Relaxed surfaces of MoSbPbO4 (P42/m)

Miller indices refer to the conventional cell with roughly a = 8.6 Å, c = 6.2 Å. A slab's termination, or an adsorbate's site, needn't be the most stable one. Unless it was free, the lattice is the bulk crystal's, which may come from another functional.

A (110) slab (8 Mo, 32 O, 8 Pb and 8 Sb atoms), relaxed in r2SCAN+rVV10+U:
56
Lattice="6.1481 0 0 0 12.2836 0 0 0 27.043" pbc="T T F"
Sb 3.11 8.679 7.353
Pb 0.027 11.103 7.933
O 1.576 9.533 8.272
O 4.585 9.588 8.314
Pb 3.169 0.33 9.168
O 6.145 3.683 9.238
O 3.054 2.924 9.296
Sb 6.083 6.091 9.502
O 1.332 1.119 10.162
O 3.069 8.007 10.201
O 6.13 10.964 10.234
Mo 1.508 3.259 10.331
Mo 1.54 9.385 10.417
Mo 4.585 9.399 10.457
O 4.641 1.094 10.64
Mo 4.625 3.227 10.604
O 1.457 5.352 10.559
O 6.136 7.86 10.566
O 3.046 10.824 10.581
O 4.71 5.366 10.731
Sb 0.099 0.357 11.47
Pb 3.024 6.424 11.727
O 0.176 2.829 11.891
O 2.984 3.24 12.015
O 1.61 9.263 12.517
O 4.517 9.312 12.587
Pb 0.004 8.01 13.458
Sb 3.019 10.258 13.473
Sb 3.019 2.026 13.57
Pb 0.004 4.274 13.585
O 1.61 3.021 14.526
O 4.517 2.972 14.456
O 2.984 9.044 15.028
O 0.176 9.454 15.152
Pb 3.024 5.859 15.316
Sb 0.099 11.926 15.573
O 4.71 6.918 16.312
Mo 4.625 9.057 16.439
O 4.641 11.189 16.403
O 3.046 1.459 16.462
O 6.136 4.424 16.477
O 1.457 6.931 16.484
Mo 1.54 2.898 16.626
Mo 4.585 2.884 16.586
Mo 1.508 9.025 16.712
O 6.13 1.319 16.809
O 3.069 4.277 16.842
O 1.332 11.165 16.881
Sb 6.083 6.192 17.541
O 3.054 9.359 17.747
O 6.145 8.601 17.805
Pb 3.169 11.953 17.875
O 4.585 2.696 18.729
O 1.576 2.75 18.771
Pb 0.027 1.181 19.11
Sb 3.11 3.604 19.69

A (101) slab (12 Mo, 48 O, 12 Pb and 12 Sb atoms), relaxed in r2SCAN+rVV10+U:
84
Lattice="8.6858 0 0 0 10.6416 0 0 0 28.7828" pbc="T T F"
O 5.487 7.537 7.316
O 7.515 9.716 7.405
O 6.797 1.801 7.708
Pb 3.772 9.389 7.719
Sb 6.991 3.733 7.757
O 5.067 4.127 7.834
Mo 8.517 0.709 8.119
Mo 4.329 6.017 8.249
Sb 6.985 8.177 8.417
O 0.745 2.61 8.599
Pb 2.915 2.634 8.724
O 3.148 7.687 8.89
O 1.726 10.425 8.866
O 2.796 4.846 9.16
O 5.562 9.269 9.454
O 7.158 3.782 9.762
O 5.437 6.373 9.89
Pb 5.724 0.852 10.047
O 7.956 0.729 10.069
Sb 1.515 5.934 10.21
Mo 0.035 2.634 10.585
Mo 4.306 7.962 10.642
Sb 1.464 10.152 10.794
Pb 5.612 4.566 11.148
O 1.714 1.455 11.21
O 3.389 9.811 11.188
O 1.112 4.345 11.325
O 2.896 6.602 11.465
O 5.835 0.427 12.307
O 7.127 5.667 12.388
O 7.584 2.696 12.451
O 5.375 7.949 12.519
Pb 3.107 2.456 12.701
Sb 7.329 7.6 12.742
Mo 4.361 9.764 13.119
Mo 8.679 4.422 13.156
Sb 7.129 1.127 13.614
O 0.811 6.286 13.688
Pb 2.994 6.338 13.69
O 3.172 0.654 13.922
O 1.522 3.261 14.08
O 2.911 8.541 14.123
O 5.776 2.129 14.658
O 7.165 7.408 14.702
O 5.516 10.015 14.86
Pb 5.694 4.332 15.092
O 7.876 4.384 15.094
Sb 1.558 9.543 15.168
Mo 0.008 6.248 15.626
Mo 4.327 0.906 15.663
Sb 1.359 3.07 16.04
Pb 5.581 8.214 16.08
O 3.312 2.72 16.263
O 1.104 7.974 16.33
O 1.561 5.003 16.393
O 2.853 10.242 16.475
O 5.792 4.068 17.317
O 7.576 6.325 17.457
O 5.298 0.859 17.593
Pb 3.075 6.104 17.633
O 6.973 9.214 17.572
Sb 7.223 0.518 17.988
Mo 4.381 2.708 18.14
Mo 8.653 8.036 18.196
Sb 7.172 4.737 18.572
Pb 2.964 9.818 18.734
O 0.732 9.94 18.712
O 3.251 4.297 18.892
O 1.529 6.888 19.02
O 3.125 1.401 19.327
O 5.891 5.824 19.622
O 6.962 0.245 19.915
O 5.54 2.983 19.892
Pb 5.773 8.037 20.059
O 7.943 8.06 20.183
Sb 1.702 2.494 20.364
Mo 4.359 4.653 20.533
Mo 0.171 9.961 20.662
O 3.62 6.543 20.948
Sb 1.696 6.938 21.025
Pb 4.914 1.282 21.063
O 1.891 8.87 21.073
O 1.172 0.954 21.376
O 3.2 3.133 21.465

A (301) slab (20 Mo, 80 O, 20 Pb and 20 Sb atoms), relaxed in r2SCAN+rVV10+U:
140
Lattice="8.6858 0 0 0 20.3871 0 0 0 30.0879" pbc="T T F"
Sb 8.261 1.929 7.484
O 7.369 0.246 7.752
O 6.007 10.079 8.073
Pb 4.856 15.159 8.486
O 0.94 1.296 8.785
O 5.605 12.964 8.944
O 7.484 2.938 9.027
Sb 6.893 11.477 9.007
Mo 8.574 19.784 9.2
Mo 4.53 9.455 9.415
O 3.237 11.12 9.391
O 7.392 18.113 9.387
O 5.325 7.587 9.651
Pb 3.285 18.101 9.791
Sb 7.256 7.44 9.876
O 3.544 14.231 10.102
Pb 5.91 3.799 10.27
Mo 4.167 12.441 10.407
O 5.727 15.968 10.365
Mo 0.158 2.223 10.554
O 7.107 5.631 10.646
O 5.626 10.824 10.564
O 1.436 19.13 10.579
O 1.341 3.954 10.679
Pb 5.627 0.215 10.815
O 7.869 0.334 10.827
O 3.048 8.815 10.805
Pb 2.973 6.525 10.983
Sb 1.677 10.277 11.018
Sb 7.148 17.202 11.056
O 0.923 6.83 11.473
O 7.237 8.383 11.636
O 3.223 16.974 11.686
O 5.871 18.578 11.741
O 2.853 11.661 11.846
Mo 4.356 15.233 11.833
Mo 0.031 4.98 11.907
O 1.485 1.419 11.962
O 7.436 3.19 11.972
O 5.299 13.257 12.071
Pb 2.96 3.056 12.294
Sb 1.346 19.896 12.397
Sb 7.258 13.235 12.517
Pb 5.751 9.706 12.653
O 3.299 19.814 12.761
O 5.702 1.146 12.94
O 1.198 9.639 12.866
Mo 0.035 7.827 13.077
O 7.207 11.333 13.052
Mo 4.375 17.986 13.11
O 5.527 16.24 13.228
O 1.539 4.517 13.302
O 2.933 14.663 13.321
Pb 5.627 5.97 13.504
O 7.78 6.017 13.531
Sb 6.985 2.335 13.843
Sb 1.597 16.045 13.753
Pb 2.991 12.496 13.923
O 0.814 12.575 14.009
O 5.727 3.84 14.157
Mo 4.319 0.434 14.387
O 1.513 7.179 14.439
Mo 0.044 10.672 14.374
O 7.036 13.887 14.359
O 3.084 2.146 14.465
O 7.494 8.881 14.541
O 2.951 17.249 14.524
O 5.335 18.95 14.758
Pb 3.095 8.698 14.862
Sb 7.288 18.797 15.006
Sb 1.393 5.31 15.083
Pb 5.586 15.409 15.228
O 3.346 5.159 15.332
O 1.187 15.227 15.549
O 5.597 1.575 15.624
O 5.73 6.859 15.567
Mo 4.361 3.288 15.702
O 1.646 10.221 15.73
Mo 8.637 13.436 15.716
O 7.167 16.93 15.651
O 2.954 20.269 15.933
O 7.867 11.532 16.081
Sb 1.696 1.387 16.245
Pb 5.69 11.612 16.167
Sb 7.084 8.064 16.337
O 0.902 18.092 16.559
Pb 3.055 18.139 16.587
O 5.747 9.446 16.769
O 7.144 19.592 16.786
O 3.155 7.868 16.862
Mo 4.306 6.123 16.98
O 1.474 12.775 17.038
Mo 8.646 16.281 17.013
O 2.978 2.576 17.149
O 7.483 14.47 17.224
O 5.382 4.294 17.329
Pb 2.93 14.402 17.435
Sb 1.423 10.872 17.573
Sb 7.334 4.212 17.694
Pb 5.721 0.665 17.793
O 3.382 10.852 18.019
O 1.244 0.532 18.117
O 7.195 2.302 18.128
O 5.829 12.448 18.244
Mo 8.65 19.129 18.182
Mo 4.325 8.876 18.257
O 2.81 5.53 18.35
O 5.458 7.134 18.405
O 1.445 15.726 18.453
O 7.758 17.279 18.617
Sb 1.532 6.906 19.034
Sb 7.005 13.832 19.072
Pb 5.71 17.586 19.113
O 0.811 3.386 19.262
Pb 3.053 3.505 19.274
O 5.635 15.294 19.287
O 1.573 18.478 19.445
O 7.339 20.153 19.411
Mo 8.522 1.497 19.536
O 7.244 4.977 19.512
O 3.055 13.284 19.525
O 2.953 8.141 19.724
Mo 4.514 11.668 19.683
Pb 2.771 20.31 19.818
O 5.136 9.878 19.988
Sb 1.425 16.669 20.213
Pb 5.395 6.007 20.299
O 3.356 16.522 20.439
O 1.288 5.996 20.703
O 5.443 12.989 20.699
Mo 4.15 14.654 20.674
Mo 0.107 4.325 20.89
O 1.197 0.782 21.062
O 3.075 11.147 21.145
Sb 1.787 12.633 21.08
O 7.742 2.425 21.305
Pb 3.823 8.951 21.604
O 2.671 14.032 22.015
O 1.315 3.475 22.336
Sb 0.423 1.793 22.605

A (100) slab (8 Mo, 32 O, 8 Pb and 8 Sb atoms), relaxed in r2SCAN+rVV10+U with the first 32 atoms held:
56
Lattice="6.1481 0 0 0 8.6858 0 0 0 33.4985" pbc="T T F"
Sb 0 7.123 11.772
Sb 3.074 1.373 11.962
O 1.448 5.792 11.96
O 4.7 5.792 11.96
O 1.626 1.56 13.293
O 4.522 1.56 13.293
Pb 0 3.11 13.382
Pb 3.074 5.703 13.509
O 3.074 7.889 13.569
O 0 7.535 13.724
Mo 1.524 0 14.742
Mo 4.624 0 14.742
O 0 1.151 15.761
O 3.074 0.797 15.916
Pb 3.074 2.983 15.976
Pb 0 5.576 16.103
O 1.626 7.126 16.192
O 4.522 7.126 16.192
O 1.448 2.894 17.525
O 4.7 2.894 17.525
Sb 3.074 7.313 17.523
Sb 0 1.563 17.713
O 3.074 5.362 17.934
O 0 5.516 18.288
Mo 1.55 4.343 19.085
Mo 4.598 4.343 19.085
O 0 3.17 19.882
O 3.074 3.324 20.236
Sb 0 7.123 20.458
Sb 3.074 1.373 20.648
O 1.448 5.792 20.646
O 4.7 5.792 20.646
Pb 3.075 3.98 7.523
O 1.48 2.953 8.768
O 4.666 2.951 8.77
O 3.074 5.314 9.217
Sb 0 1.85 9.389
O 0 5.597 9.735
Mo 1.553 4.449 10.362
Mo 4.595 4.449 10.362
O 0 3.012 11.075
O 3.074 3.304 11.519
O 1.614 1.53 21.938
O 4.52 1.499 21.967
Pb 6.142 3.094 22.127
Pb 3.085 5.637 22.21
O 3.164 7.847 22.335
O 6.147 7.603 22.4
Mo 1.528 0.019 23.387
Mo 4.679 0.042 23.444
O 6.063 1.094 24.163
O 3.1 0.78 24.699
O 4.522 7.249 24.886
O 1.615 7.238 25.01
Pb 0.001 5.677 25.284
Sb 3.085 8.025 26.032

A (121) slab (16 Mo, 64 O, 16 Pb and 16 Sb atoms), relaxed in r2SCAN+rVV10+U:
112
Lattice="10.6416 0 0 -3.5375 13.273 0 0 0 29.4338" pbc="T T F"
O 3.899 8.621 7.51
Pb 2.435 11.844 8.12
Sb 5.655 8.723 8.233
Sb 3.861 4.894 8.406
O 5.665 3.062 8.692
Pb 5.68 12.839 8.873
O 5.673 10.552 8.984
O 2.957 3.377 9.214
O 2.552 6.196 9.206
Mo 2.744 8.244 9.226
O 2.52 0.507 9.343
Mo 4.164 1.685 9.283
O 2.66 10.313 9.683
O 5.478 0.028 9.755
O 5.14 5.286 9.919
O 4.669 8.287 10.019
Mo 6.354 3.624 10.361
O 8.052 4.492 10.438
O 7.233 12.691 10.585
Mo 4.458 10.318 10.747
O 7.519 1.886 10.773
O 1.556 8.035 10.947
O 4.465 12.445 10.906
Sb -1.448 12.782 10.925
O 4.862 2.285 11.115
Pb 0.732 5.937 11.055
Pb 9.68 2.513 11.154
Sb 6.417 0.412 11.441
Sb 7.736 8.983 11.491
Pb 4.711 6.538 11.649
O -1.062 6.969 11.805
Pb 2.861 3.193 11.857
O 6.803 7.277 11.852
Sb 1.273 9.744 11.931
O 6.166 10.093 12.033
O 2.016 1.137 12.109
Mo 8.056 5.575 12.23
Mo 6.142 12.263 12.329
O 3.182 9.96 12.375
O 6.16 4.491 12.463
O 9.628 1.01 12.835
O 9.378 4.023 12.835
O -2.125 9.122 13.29
O -2.685 12.181 13.33
O 0.937 8.757 13.613
Mo -0.818 7.536 13.826
Mo 0.823 0.929 13.877
O 3.978 3.191 13.873
O 0.483 5.865 14.145
O 1.043 3.053 14.208
Sb 5.881 3.493 14.195
O 5.084 11.948 14.186
O 8.292 6.186 14.251
Pb 4.144 9.909 14.412
Sb -0.509 4.208 14.639
Pb 2.635 6.427 14.581
Sb 0.529 12.874 14.805
Pb -2.616 10.657 14.865
Pb 6.517 7.174 15.034
O 2.513 0.755 15.236
O 2.367 10.895 15.193
Sb 8.317 0.316 15.25
O 5.574 5.135 15.258
O -0.464 11.216 15.298
O 10.22 0.615 15.572
Mo 2.732 2.879 15.568
Mo 0.837 9.546 15.62
O -0.919 8.325 15.833
O 2.703 4.9 16.114
O 2.141 7.959 16.158
O 4.569 2.799 16.609
O 1.282 13.059 16.609
O 4.5 12.59 16.982
Mo 4.517 4.819 17.115
O 7.478 7.12 17.071
Mo 2.604 11.506 17.214
O 1.539 2.673 17.334
O 4.494 6.989 17.412
Sb -1.254 7.338 17.515
Pb 0.695 0.616 17.589
O 3.857 9.805 17.592
O 1.08 10.114 17.641
Pb 5.949 10.544 17.797
Sb 7.781 3.396 18.005
Sb 2.924 8.099 17.955
Pb 4.518 1.295 18.29
O 9.335 1.524 18.33
Pb -0.713 11.145 18.394
Sb 1.466 4.3 18.519
O 6.195 4.636 18.539
O -1.539 9.047 18.498
O 6.679 1.922 18.671
Mo 6.201 6.763 18.699
O 3.427 4.391 18.859
O 2.607 12.59 19.006
Mo 7.843 0.185 19.084
O 5.991 8.794 19.427
O 5.519 11.796 19.527
O 8.718 3.781 19.69
O 7.999 6.768 19.762
O 1.037 3.301 20.102
O 0.598 0.431 20.232
Mo 10.033 2.124 20.163
Mo 7.915 8.837 20.22
O -2.535 10.885 20.241
O 4.987 6.529 20.461
Pb 4.98 4.242 20.572
O 8.531 0.747 20.753
Sb 6.799 12.188 21.04
Sb 5.005 8.357 21.214
Pb 8.224 5.238 21.326
O 6.761 8.459 21.936

A (131) slab (20 Mo, 80 O, 20 Pb and 20 Sb atoms, net moment 2 μB), relaxed in r2SCAN+rVV10+U:
140
Lattice="10.6416 0 0 0.0145 17.3806 0 0 0 27.5477" pbc="T T F"
O 8.716 14.787 7.631
O 5.689 0.554 8.048
O 0.627 12.156 7.956
O 1.144 14.733 7.99
Pb 4.404 16.183 7.963
Sb 0.551 2.066 8.068
Sb 4.902 2.346 8.215
Mo 10.146 13.904 8.446
O 6.508 3.349 8.506
O 9.76 3.255 8.625
Mo 9.641 5.333 8.552
Sb 9.967 10.844 8.625
Pb 8.311 16.8 8.64
O 10.387 0.378 8.713
O 9.441 7.399 8.864
O 3.644 9.889 8.897
Pb 2.73 12.947 8.869
O 2.777 17.27 8.905
O 0.852 5.59 9.165
Pb 6.794 13.593 9.285
Mo 1.076 16.208 9.495
Mo 0.69 7.63 9.64
Sb 5.409 9.923 9.621
O 1.546 2.428 9.735
O 9.393 12.471 9.674
O 0.527 9.781 9.751
O 9.747 15.323 9.994
O 8.43 5.342 10.111
O 5.506 11.842 10.072
O 4.534 2.053 10.162
Pb 7.498 3.253 10.42
O 2.272 14.738 10.372
Sb 4.129 6.384 10.525
Mo 2.457 9.785 10.638
Mo 2.762 0.977 10.698
O 2.541 7.609 10.73
Sb 8.33 7.22 10.826
O 2.522 11.849 10.845
Pb 0.991 4.193 10.988
O 3.133 4.823 11.188
O 5.909 4.546 11.336
O 10.274 7.3 11.33
O 7.504 14.225 11.329
O 1.195 17.166 11.365
O 4.481 9.812 11.465
Pb 6.098 17.34 11.461
O 3.934 16.851 11.616
Pb 10.041 0.925 11.92
Mo 4.393 3.254 11.927
Mo 4.363 11.971 11.867
O 4.505 14.064 11.856
Sb 9.396 14.51 11.862
Sb 2.92 15.233 12.144
O 4.824 6.887 12.308
O 2.544 2.24 12.459
O 1.523 9.811 12.547
O 9.106 16.358 12.512
O 8.025 6.427 12.709
O 5.726 1.817 12.753
Sb 7.747 10.827 12.987
O 6.124 11.979 13.123
Mo 6.252 14.135 13.06
Mo 6.157 5.467 13.196
Pb 0.633 7.894 13.277
Sb 1.237 11.629 13.26
O 6.223 16.216 13.363
Pb 4.556 8.726 13.522
O 6.723 9.224 13.546
O 3.163 11.886 13.617
O 4.595 4.189 13.803
O 9.443 8.937 13.8
O 0.321 1.213 13.949
O 7.361 3.907 13.991
Pb 9.495 4.472 14.045
O 8.137 14.272 14.011
O 8.033 1.131 14.311
Sb 2.247 1.499 14.293
Pb 2.771 5.236 14.312
Mo 8.057 16.354 14.352
Sb 6.409 2.26 14.542
Mo 7.881 7.686 14.47
O 8.338 11.307 14.806
O 5.055 14.251 14.796
O 1.925 3.3 15.033
O 6.037 6.716 14.991
O 0.878 10.9 15.082
O 9.146 6.234 15.39
Sb 4.912 16.101 15.496
Pb 4.227 12.34 15.588
Mo 9.714 1.103 15.655
Mo 9.67 9.887 15.653
Sb 0.735 15.282 15.663
O 9.719 16.381 15.721
O 9.523 3.25 16.032
Pb 8.1 13.243 16.008
O 10.322 13.666 16.077
O 6.809 16.17 16.057
O 2.405 13.372 16.247
O 3.749 5.845 16.286
O 8.102 8.707 16.316
O 0.259 8.284 16.418
Pb 2.445 8.719 16.535
O 0.906 1.212 16.675
O 0.841 5.469 16.844
Sb 5.703 5.748 16.798
Mo 0.905 3.3 16.907
Pb 6.197 9.71 16.876
Mo 0.87 12.102 16.872
Sb 9.947 6.71 17.126
O 4.388 15.308 17.267
O 8.496 1.196 17.403
O 9.696 11.139 17.373
O 1.169 15.597 17.586
O 5.835 7.558 17.713
O 2.101 10.595 17.702
Sb 4.369 1.904 17.908
Sb 8.563 3.096 17.869
Mo 2.7 5.303 17.948
O 2.7 3.234 17.978
Mo 2.757 14.225 18.134
Pb 7.595 16.552 18.138
O 2.58 7.411 18.395
O 5.702 0.19 18.51
O 7.079 11.045 18.472
O 10.326 3.141 18.617
Pb 1.01 0.346 18.685
O 3.216 0.456 18.663
O 4.59 5.525 18.719
O 4.059 12.557 18.663
O 1.161 12.994 18.786
O 4.422 9.67 18.979
Mo 4.404 7.582 19.064
Sb 8.906 11.036 19.15
Mo 4.42 16.09 19.126
Sb 3.04 10.991 19.383
O 8.753 12.966 19.439
O 5.945 14.986 19.514
Pb 10.422 14.424 19.587
Pb 6.046 12.838 19.886
O 2.925 15.31 19.954

A (110) slab (8 Mo, 32 O, 8 Pb and 8 Sb atoms), relaxed in r2SCAN+rVV10+U with the first 16 atoms held:
56
Lattice="6.1481 0 0 0 12.2836 0 0 0 26.6843" pbc="T T F"
Sb 0 0.134 11.266
Pb 3.074 6.231 11.508
O 0 2.805 11.664
O 3.074 3.164 11.805
O 1.626 9.134 12.399
O 4.522 9.134 12.399
Sb 3.074 10.208 13.208
Pb 0 4.308 13.252
Pb 0 7.976 13.432
Sb 3.074 2.076 13.477
O 1.626 3.149 14.285
O 4.522 3.149 14.285
O 3.074 9.119 14.879
O 0 9.479 15.02
Pb 3.074 6.052 15.176
Sb 0 12.149 15.418
Sb 3.075 8.189 7.761
Pb 0.003 1.277 8.006
O 1.641 9.384 8.183
O 4.509 9.384 8.183
O 0 3.208 8.845
Pb 3.074 12.083 8.836
O 3.073 2.68 8.853
Sb 0 6.002 9.297
O 3.075 7.794 9.857
O 1.348 0.873 10.003
O 4.801 0.873 10.002
Mo 1.6 3.049 10.238
Mo 4.548 3.048 10.237
O 0.001 7.696 10.342
Mo 1.51 9.261 10.255
Mo 4.64 9.261 10.255
O 0.001 10.728 10.284
O 1.446 5.192 10.378
O 4.702 5.192 10.378
O 3.075 10.661 10.514
O 3.075 1.623 16.17
O 0.001 4.587 16.343
O 1.446 7.091 16.307
O 4.702 7.092 16.306
O 0.001 1.556 16.4
Mo 1.51 3.023 16.429
Mo 4.64 3.023 16.429
Mo 1.6 9.235 16.447
Mo 4.548 9.235 16.447
O 1.348 11.411 16.682
O 4.801 11.411 16.683
O 3.075 4.489 16.827
Sb 0 6.282 17.387
Pb 3.074 0.2 17.848
O 0 9.076 17.839
O 3.073 9.603 17.832
O 1.641 2.899 18.501
O 4.509 2.899 18.501
Pb 0.003 11.006 18.678
Sb 3.075 4.095 18.924

A (211) slab (16 Mo, 64 O, 16 Pb and 16 Sb atoms), relaxed in r2SCAN+rVV10+U:
112
Lattice="10.6416 0 0 3.5375 13.273 0 0 0 29.674" pbc="T T F"
O 4.817 2.111 7.493
Sb 4.552 3.994 7.648
O 9.16 10.017 8.694
O 9.747 12.968 8.722
O 6.252 9.319 9.019
Mo 6.054 1.662 9.094
O 3.148 3.977 9.052
O 5.868 3.912 9.216
Pb 11.525 4.388 9.16
Mo 8.057 8.571 9.245
Pb 2.79 0.558 9.672
O 6.761 6.867 9.681
O 9.45 7.183 9.721
Sb 4.845 7.348 9.827
Sb 9.4 11.548 9.979
O 7.462 11.945 10.119
Pb 9.564 1.137 10.224
Pb 7.813 4.95 10.246
O 4.814 11.772 10.437
O 4.636 1.694 10.52
Sb 11.152 7.791 10.581
Mo 6.114 10.42 10.65
O 7.454 1.702 10.771
Mo 4.371 3.76 10.794
O 11.835 5.93 10.755
O 7.931 9.405 11.047
O 4.441 5.9 11.171
O 5.029 8.717 11.247
O 2.046 0.778 11.82
O 2.616 3.582 11.952
O 9.758 0.138 12.112
O 10.261 7.853 12.328
O 5.746 3.419 12.364
Mo 2.628 5.689 12.357
Mo 4.459 12.358 12.418
Sb 6.496 1.599 12.515
O 2.376 7.766 12.566
O 6.137 11.006 12.746
Pb 8.064 7.995 12.769
Pb 9.973 4.457 12.913
O 3.207 10.755 13.108
Sb 11.928 11.174 13.244
Sb 2.296 2.099 13.253
Pb 4.192 8.736 13.344
O 11.03 2.574 13.45
O 8.063 2.237 13.553
Pb 6.09 5.217 13.694
O 11.702 5.534 13.737
Sb 7.694 11.646 13.833
Mo 9.766 0.985 14.035
Mo 11.499 7.595 14.012
O 8.437 9.831 14.004
O 3.866 5.547 14.092
O 0.962 0.034 14.31
O 11.597 9.7 14.535
O 12.193 12.531 14.65
O 9.057 4.561 15.009
O 9.651 7.393 15.119
O 6.108 3.787 15.346
Mo 7.945 2.835 15.622
Mo 9.749 9.498 15.643
O 6.741 11.546 15.563
O 2.171 7.263 15.65
Sb 2.913 5.447 15.823
O 9.547 11.558 15.919
Pb 4.517 11.876 15.962
O 9.649 1.583 16.104
O 6.68 1.246 16.205
Pb 6.414 8.357 16.311
Sb 4.773 1.722 16.401
Sb 9.32 5.921 16.413
O 7.399 6.339 16.548
Pb 11.273 12.637 16.746
O 4.469 6.087 16.91
Pb 2.542 9.097 16.886
Sb 11.216 2.222 17.14
O 8.231 9.326 17.089
Mo 6.147 4.734 17.238
O 1.323 0.402 17.292
O 10.987 9.237 17.327
Mo 7.978 11.404 17.298
O 7.951 3.68 17.546
O 4.451 0.238 17.699
O 5.022 3.042 17.836
O 5.576 8.376 18.408
O 6.164 11.194 18.482
O 2.675 7.688 18.608
Mo 2.7 0.061 18.86
O 10.258 2.119 18.885
O 9.41 11.16 18.901
Mo 4.491 6.673 19.006
O 2.436 2.126 19.136
Sb 10.092 9.298 19.072
O 5.792 5.32 19.22
Pb 8.15 2.684 19.435
Pb 13.438 12.149 19.407
O 3.145 5.147 19.539
Sb 11.849 5.544 19.675
Sb 5.758 9.746 19.828
O 11.793 9.91 19.935
Pb 4.282 3.261 19.985
O 3.842 10.228 19.97
Mo 2.547 8.523 20.408
O 4.742 13.181 20.44
Pb 9.725 12.687 20.51
Mo 1.018 2.158 20.561
O 4.353 7.777 20.635
O 7.463 13.118 20.602
O 11.498 4.125 20.932
O 12.088 7.076 20.959
Sb 6.059 13.099 22.007
O 2.255 1.709 22.163
